Relaxed crystal structures

Sr3Mg2Cu2P4 (P-3m1), relaxed in r2SCAN:
{"group": "P-3m1", "cell": {"a": 4.19, "c": 15.747}, "sites": [["Sr", "1a", 0, 0, 0], ["Sr", "2c", 0, 0, 0.2664], ["Mg", "2d", "1/3", "2/3", 0.4406], ["Cu", "2d", "1/3", "2/3", 0.8666], ["P", "2d", "1/3", "2/3", 0.1334], ["P", "2d", "1/3", "2/3", 0.6093]]}

MgP2 (P21/c), relaxed in r2SCAN:
{"group": "P2_1/c", "cell": {"a": 9.476, "b": 7.396, "c": 7.908, "beta": 102.05}, "sites": [["Mg", "4e", 0.0438, 0.2585, 0.3873], ["Mg", "4e", 0.3877, 0.1021, 0.2237], ["P", "4e", 0.3646, 0.4564, 0.2123], ["P", "4e", 0.235, 0.4941, 0.9483], ["P", "4e", 0.2441, 0.4968, 0.4199], ["P", "4e", 0.1233, 0.7472, 0.4043]]}

MgP4 (P41212), relaxed in r2SCAN:
{"group": "P4_12_12", "cell": {"a": 5.134, "c": 14.953}, "sites": [["Mg", "4a", 0.7017, 0.7017, 0], ["P", "8b", 0.5006, 0.4022, 0.1248], ["P", "8b", 0.3163, 0.0842, 0.0503]]}

MgP4 (C2/c), relaxed in r2SCAN:
{"group": "C2/c", "cell": {"a": 7.254, "b": 7.273, "c": 15.037, "beta": 96.2}, "sites": [["Mg", "4e", 0, 0.9496, 0.25], ["Mg", "4d", 0.25, 0.75, 0], ["P", "8f", 0.105, 0.451, 0.1998], ["P", "8f", 0.0216, 0.6999, 0.1242], ["P", "8f", 0.5214, 0.7012, 0.1258], ["P", "8f", 0.753, 0.6337, 0.05]]}

MgP4 (P21/c), relaxed in r2SCAN:
{"group": "P2_1/c", "cell": {"a": 5.122, "b": 5.148, "c": 22.459, "beta": 92.95}, "sites": [["Mg", "2d", 0.5, 0.5, 0], ["Mg", "4e", 0.0308, 0.3945, 0.1664], ["P", "4e", 0.6394, 0.011, 0.1334], ["P", "4e", 0.3125, 0.1933, 0.0827], ["P", "4e", 0.8112, 0.695, 0.0838], ["P", "4e", 0.1161, 0.8758, 0.0333], ["P", "4e", 0.4224, 0.7785, 0.2003], ["P", "4e", 0.2485, 0.0959, 0.2499]]}
